Relaxed crystal structures

LaScO3 (R-3c), relaxed in r2SCAN:
{"group": "R-3c", "cell": {"a": 5.765, "c": 13.855}, "sites": [["La", "6a", 0, 0, 0.25], ["Sc", "6b", 0, 0, 0], ["O", "18e", 0.5899, 0, 0.25]]}

La2YScO6 (R3), relaxed in r2SCAN:
{"group": "R3", "cell": {"a": 5.89, "c": 14.557}, "sites": [["La", "3a", 0, 0, 0.285], ["La", "3a", 0, 0, 0.7855], ["Sc", "3a", 0, 0, 0.0154], ["Y", "3a", 0, 0, 0.5176], ["O", "9b", 0.6209, 0.0309, 0.2548], ["O", "9b", 0.9926, 0.3938, 0.7513]]}

LaYO3 (P21/m), relaxed in r2SCAN:
{"group": "P2_1/m", "cell": {"a": 6.676, "b": 3.777, "c": 5.929, "beta": 89.22}, "sites": [["La", "2e", 0.1006, 0.75, 0.2434], ["Y", "2e", 0.5766, 0.25, 0.2501], ["O", "2e", 0.0951, 0.75, 0.6618], ["O", "2e", 0.5723, 0.25, 0.6377], ["O", "2e", 0.7165, 0.75, -0.0156]]}
